Relaxed point defects in TeInMg3LiSe4 (P1)

Each is one defect in a periodic cell, named by the atoms that it adds and removes. Nearby atoms may have rearranged, and its site needn't be the most stable one. Unless it was free, the lattice is the bulk crystal's, which may come from another functional.

Sb in place of one Te atom (In5Li5Mg15SbSe20Te4, charge +1), relaxed in r2SCAN+rVV10:
50
Lattice="-3.6641 -3.1224 10.179 -3.7002 9.3591 5.0735 -9.8392 -2.0526 -5.1037" pbc="T T T"
Se -11.166 -1.879 -1.002
In -9.966 0.392 -0.866
Te -7.377 -0.003 0.014
Mg -6.1 2.487 0.248
Se -11.035 1.954 0.92
Se -3.717 1.899 0.981
Li -10.982 -3.026 1.25
Li -9.793 4.181 1.312
Se -7.332 3.871 2.046
Mg -7.345 -1.315 2.495
Mg -13.581 5.825 2.626
Mg -6.254 6.137 2.586
Se -12.295 -1.73 2.946
Mg -11.031 0.482 3.049
Se -11.116 5.493 3.015
Se -4.924 -1.682 3.066
Mg -3.679 0.495 3.119
Mg -9.986 7.743 3.079
Se -3.842 6.505 3.657
Se -8.687 0.196 4.073
Se -7.693 7.488 4.136
In -7.501 2.501 4.247
Te -12.271 2.012 5.048
Te -4.843 2.178 5.047
Sb -3.886 8.845 5.068
Mg -12.114 -2.87 5.16
Mg -10.995 4.506 5.337
Mg -3.608 4.657 5.521
Se -9.795 -3.383 6.011
Se -8.611 3.963 6.08
Li -8.653 -1.063 6.323
Li -7.508 6.261 6.391
Se -13.48 -1.585 6.977
Se -6.24 -1.383 7.074
Se -12.304 5.84 7.11
Se -5.121 5.796 7.194
Mg -12.202 0.641 7.472
Mg -4.894 0.766 7.502
Se -9.793 0.309 8.092
Mg -15.494 3.016 8.09
Mg -8.582 2.51 8.18
Se -13.395 2.193 9.166
Se -6.236 2.173 9.202
In -6.346 -2.743 9.295
In -12.228 4.522 9.336
In -5.066 4.465 9.368
Te -9.645 4.125 10.226
Mg -8.527 6.683 10.448
Se -6.068 6.19 11.033
Li -5.96 0.805 11.248

Sb in place of one Te atom (In5Li5Mg15SbSe20Te4, charge +3), loosely relaxed in r2SCAN+rVV10:
50
Lattice="-3.6641 -3.1224 10.179 -3.7002 9.3591 5.0735 -9.8392 -2.0526 -5.1037" pbc="T T T"
Sb -9.869 -1.178 -4.13
Se -11.136 -1.747 -1.803
In -9.912 0.488 -0.908
Te -7.423 -0.08 0.029
Mg -6.343 2.48 0.19
Se -11.098 1.941 0.829
Se -3.972 2.024 0.914
Li -9.904 4.163 1.322
Li -11.143 -3.29 1.711
Se -7.511 3.804 2.052
Mg -7.455 -1.389 2.523
Mg -6.209 6.003 2.494
Mg -10.987 0.501 2.909
Mg -3.976 0.5 2.936
Se -5.019 -1.774 3.006
Se -3.748 5.659 3.014
Se -10.958 5.588 3.097
Mg -13.413 5.455 3.199
Mg -9.688 7.816 3.192
Se -12.171 -1.71 3.282
Se -8.766 0.109 4.17
In -7.488 2.425 4.249
Se -7.326 7.56 4.186
Te -12.316 2.022 4.971
Te -4.85 1.983 5.112
Mg -3.681 4.518 5.253
Mg -10.837 4.486 5.369
Mg -11.215 -1.234 5.66
Se -8.502 3.913 6.111
Se -9.671 -3.222 6.175
Li -7.438 6.264 6.369
Li -8.232 -1.123 6.451
Se -13.647 -1.727 6.778
Se -12.386 5.792 6.994
Se -4.974 5.838 7.047
Se -5.909 -1.506 7.201
Mg -4.742 0.707 7.631
Mg -12.217 1.411 7.648
Mg -15.844 2.477 7.807
Se -10.057 0.199 7.905
Mg -8.612 2.387 8.132
Se -6.273 2.087 9.172
In -5.156 4.383 9.17
Se -13.795 2.425 9.284
In -12.446 4.698 9.349
In -6.14 -2.579 9.55
Te -9.863 3.984 10.086
Mg -8.607 6.494 10.349
Se -6.125 6.075 10.934
Li -6.365 1.017 11.49

Sb in place of one Te atom (In5Li5Mg15SbSe20Te4, charge +2, atomic moments summing to 0.4 μB), loosely relaxed in r2SCAN+rVV10:
50
Lattice="-3.6641 -3.1224 10.179 -3.7002 9.3591 5.0735 -9.8392 -2.0526 -5.1037" pbc="T T T"
Sb -9.912 -1.391 -4.303
Se -11.079 -1.661 -1.873
In -9.903 0.605 -0.956
Te -7.434 -0.072 0.025
Mg -6.282 2.464 0.146
Se -11.114 1.938 0.88
Se -3.915 2.017 0.886
Li -9.871 4.145 1.308
Li -11.117 -3.285 1.653
Se -7.479 3.751 2.03
Mg -7.422 -1.363 2.532
Mg -6.234 5.965 2.492
Mg -13.298 5.607 2.705
Mg -3.919 0.527 2.932
Se -4.979 -1.748 3.023
Mg -11.001 0.519 2.969
Se -3.788 5.609 3.047
Se -10.882 5.549 3.105
Se -12.167 -1.715 3.25
Mg -9.74 7.82 3.17
Se -8.747 0.114 4.169
Se -7.403 7.492 4.17
In -7.491 2.421 4.258
Te -12.279 2.045 5.023
Te -4.859 1.948 5.132
Mg -3.698 4.475 5.29
Mg -10.898 4.483 5.393
Mg -11.342 -1.383 5.684
Se -8.524 3.928 6.096
Se -9.648 -3.227 6.167
Li -7.448 6.248 6.381
Li -8.296 -1.085 6.479
Se -13.611 -1.216 6.997
Se -12.365 5.826 7.037
Se -4.994 5.825 7.058
Se -5.958 -1.495 7.205
Mg -12.438 1.022 7.648
Mg -4.759 0.702 7.686
Se -10.025 0.252 7.917
Mg -15.875 2.437 7.917
Mg -8.621 2.419 8.138
Se -6.262 2.16 9.171
Se -13.767 2.407 9.303
In -5.078 4.45 9.253
In -12.427 4.655 9.342
In -6.173 -2.687 9.507
Te -9.84 4.006 10.116
Mg -8.597 6.519 10.376
Se -6.154 6.043 11.046
Li -6.303 1.056 11.476

Sb in place of one Te atom (In10Li10Mg30SbSe40Te9, charge -1), relaxed in r2SCAN+rVV10:
100
Lattice="2.4989 -10.4132 10.1975 -11.0405 -3.1067 10.1673 1.2373 -11.4275 -10.1655" pbc="T T T"
Mg 1.286 -12.714 -7.691
Se -0.075 -11.274 -6.016
In 1.096 -8.964 -5.945
Se -1.196 -14.727 -4.077
Se 0.021 -7.454 -4.105
Li -0.008 -12.464 -3.747
Se -4.946 -12.827 -3.056
Mg 2.539 -18.001 -2.557
Mg -3.632 -10.665 -2.582
Se 0.024 -3.831 -2.083
Se -1.197 -11.056 -2.018
Mg 0.043 -8.856 -1.96
Mg -1.158 -16.146 -1.94
Se 1.201 -16.48 -0.957
Se -4.957 -9.161 -0.978
In 2.366 -14.167 -0.806
In -5.038 -14.144 -0.813
In -3.783 -6.847 -0.84
Sb -9.666 -14.58 0.046
Te -2.397 -14.575 0.022
Te -1.166 -7.283 0.024
Mg -1.131 -12.09 0.288
Mg 0.078 -4.764 0.26
Se 0.034 -19.929 0.995
Se 1.272 -12.652 1.01
Se -6.076 -12.602 1
Li 1.241 -17.692 1.331
Li -6.144 -17.626 1.319
Li -4.895 -10.352 1.308
Se -3.706 -18.029 2.034
Se -2.466 -10.748 2.035
Se -1.272 -3.482 2.04
Mg -2.379 -15.873 2.51
Mg -1.15 -8.588 2.516
Se -6.095 -8.967 3.046
Mg 0.104 -21.334 3.115
Se -7.312 -16.257 3.091
Se 0.056 -16.269 3.064
Mg -6.089 -14.054 3.114
Se 1.284 -8.99 3.063
Mg -4.854 -6.768 3.12
Mg 1.297 -14.073 3.151
Se -3.723 -14.38 4.109
Se -2.509 -7.119 4.117
In -3.76 -19.339 4.272
In -2.543 -12.07 4.268
In -1.337 -4.8 4.257
Te -8.519 -19.766 5.129
Te -1.136 -19.786 5.122
Te -7.318 -12.489 5.094
Te 0.08 -12.499 5.121
Te -6.09 -5.206 5.088
Mg -7.25 -17.278 5.383
Mg 0.124 -17.291 5.376
Mg -6.046 -10.007 5.351
Mg 1.331 -9.988 5.4
Mg -4.826 -2.716 5.356
Se -4.842 -17.825 6.093
Se -3.652 -10.566 6.078
Li -4.893 -22.854 6.429
Li -3.659 -15.561 6.4
Li -9.819 -8.307 6.361
Li -2.446 -8.311 6.405
Se -1.226 -15.955 7.12
Se -8.61 -15.95 7.131
Se -7.388 -8.673 7.104
Se -0.042 -8.693 7.126
Mg -7.298 -13.781 7.587
Mg 0.084 -13.782 7.634
Mg -6.065 -6.509 7.58
Se -4.863 -14.173 8.134
Se -3.638 -6.912 8.135
Se -6.053 -21.414 8.151
Mg -4.814 -19.239 8.231
Mg -3.598 -11.981 8.222
Mg -9.817 -4.694 8.243
Se -8.641 -12.297 9.196
Se -1.272 -12.298 9.195
Se -7.403 -5.044 9.178
In -7.474 -9.977 9.347
In 0.09 -10.028 9.41
Te -6.046 -17.678 10.208
Te -4.849 -10.417 10.195
Mg -6.027 -22.523 10.449
Mg -4.781 -15.187 10.447
Mg -3.57 -7.93 10.453
Se -2.386 -15.761 11.18
Se -8.568 -8.473 11.168
Li -8.575 -13.49 11.486
Li -1.194 -13.483 11.474
Se -7.351 -21.128 12.215
Se -6.136 -13.868 12.195
Mg -6.033 -18.99 12.694
Mg -4.822 -11.709 12.689
Se -2.388 -12.109 13.241
Mg -8.532 -9.89 13.311
Se -7.379 -17.502 14.286
Se -6.172 -10.227 14.295
In -6.222 -15.178 14.438
Se -7.308 -13.7 16.26

Sb in place of one Te atom (In10Li10Mg30SbSe40Te9, atomic moments summing to 0.4 μB), relaxed in r2SCAN+rVV10:
100
Lattice="2.4989 -10.4132 10.1975 -11.0405 -3.1067 10.1673 1.2373 -11.4275 -10.1655" pbc="T T T"
Mg 1.317 -12.649 -7.571
Se -0.095 -11.232 -5.997
In 1.09 -8.932 -5.858
Se -1.198 -14.702 -4.098
Se 0.005 -7.416 -4.057
Li -0.009 -12.452 -3.733
Se -4.947 -12.825 -3.052
Mg 2.495 -17.983 -2.563
Mg -3.629 -10.663 -2.575
Se 0.023 -3.766 -2.051
Mg -1.158 -16.142 -1.968
Se -1.199 -11.051 -2.008
Mg 0.041 -8.854 -1.934
Se 1.192 -16.465 -0.955
Se -4.974 -9.184 -0.968
In -5.003 -14.167 -0.837
In 2.355 -14.153 -0.804
In -3.814 -6.857 -0.835
Te -2.381 -14.577 0.023
Te -1.189 -7.268 0.026
Mg -1.127 -12.081 0.296
Mg 0.092 -4.771 0.268
Mg -8.443 -12.024 0.387
Se 0.04 -19.921 0.997
Se -6.062 -12.657 1.024
Se 1.273 -12.646 1.015
Li 1.222 -17.666 1.328
Li -6.132 -17.643 1.316
Li -4.904 -10.37 1.319
Se -3.703 -18.03 2.042
Se -2.476 -10.754 2.044
Se -1.237 -3.399 2.017
Mg -2.377 -15.876 2.521
Mg -1.162 -8.586 2.509
Se -6.108 -8.977 3.047
Mg 0.071 -21.319 3.131
Se -7.299 -16.261 3.085
Se 0.058 -16.263 3.074
Se 1.27 -8.987 3.051
Mg -4.862 -6.776 3.118
Mg -6.057 -14.071 3.168
Mg 1.295 -14.064 3.152
Se -3.702 -14.39 4.14
Se -2.498 -7.071 4.09
In -1.328 -4.756 4.238
In -3.767 -19.341 4.276
In -2.544 -12.066 4.282
Te -8.516 -19.758 5.113
Te -1.153 -19.776 5.134
Te -7.318 -12.488 5.107
Te 0.075 -12.5 5.121
Te -6.095 -5.21 5.087
Mg -4.834 -2.711 5.347
Mg -7.253 -17.284 5.394
Mg 0.11 -17.285 5.385
Mg -6.042 -9.999 5.36
Mg 1.323 -10 5.369
Se -4.867 -17.877 6.127
Se -3.648 -10.556 6.085
Li -4.882 -22.852 6.427
Li -3.675 -15.601 6.42
Li -9.824 -8.274 6.388
Li -2.459 -8.286 6.375
Se -1.236 -15.959 7.132
Se -8.612 -15.946 7.128
Se -7.396 -8.674 7.108
Se -0.047 -8.697 7.108
Mg -7.296 -13.787 7.607
Mg 0.072 -13.79 7.62
Mg -6.059 -6.524 7.572
Se -4.861 -14.181 8.135
Se -3.634 -6.909 8.131
Mg -9.716 -4.693 8.107
Se -6.112 -21.536 8.216
Mg -3.617 -11.982 8.222
Mg -4.848 -19.316 8.257
Se -8.639 -12.296 9.202
Se -1.281 -12.315 9.205
Se -7.393 -5.05 9.178
In -7.464 -9.984 9.349
In -0.043 -10.018 9.364
Sb -10.982 -3.221 10.113
Te -6.059 -17.706 10.208
Te -4.85 -10.414 10.198
Mg -4.78 -15.207 10.441
Mg -3.581 -7.925 10.447
Se -2.387 -15.761 11.189
Se -8.562 -8.477 11.167
Li -8.579 -13.488 11.486
Li -1.195 -13.488 11.492
Se -6.137 -13.875 12.17
Se -7.388 -21.154 12.253
Mg -6.045 -18.99 12.705
Mg -4.832 -11.714 12.69
Se -2.393 -12.102 13.236
Mg -8.529 -9.898 13.305
Se -7.383 -17.498 14.299
Se -6.175 -10.228 14.306
In -6.205 -15.184 14.398
Se -7.297 -13.674 16.198
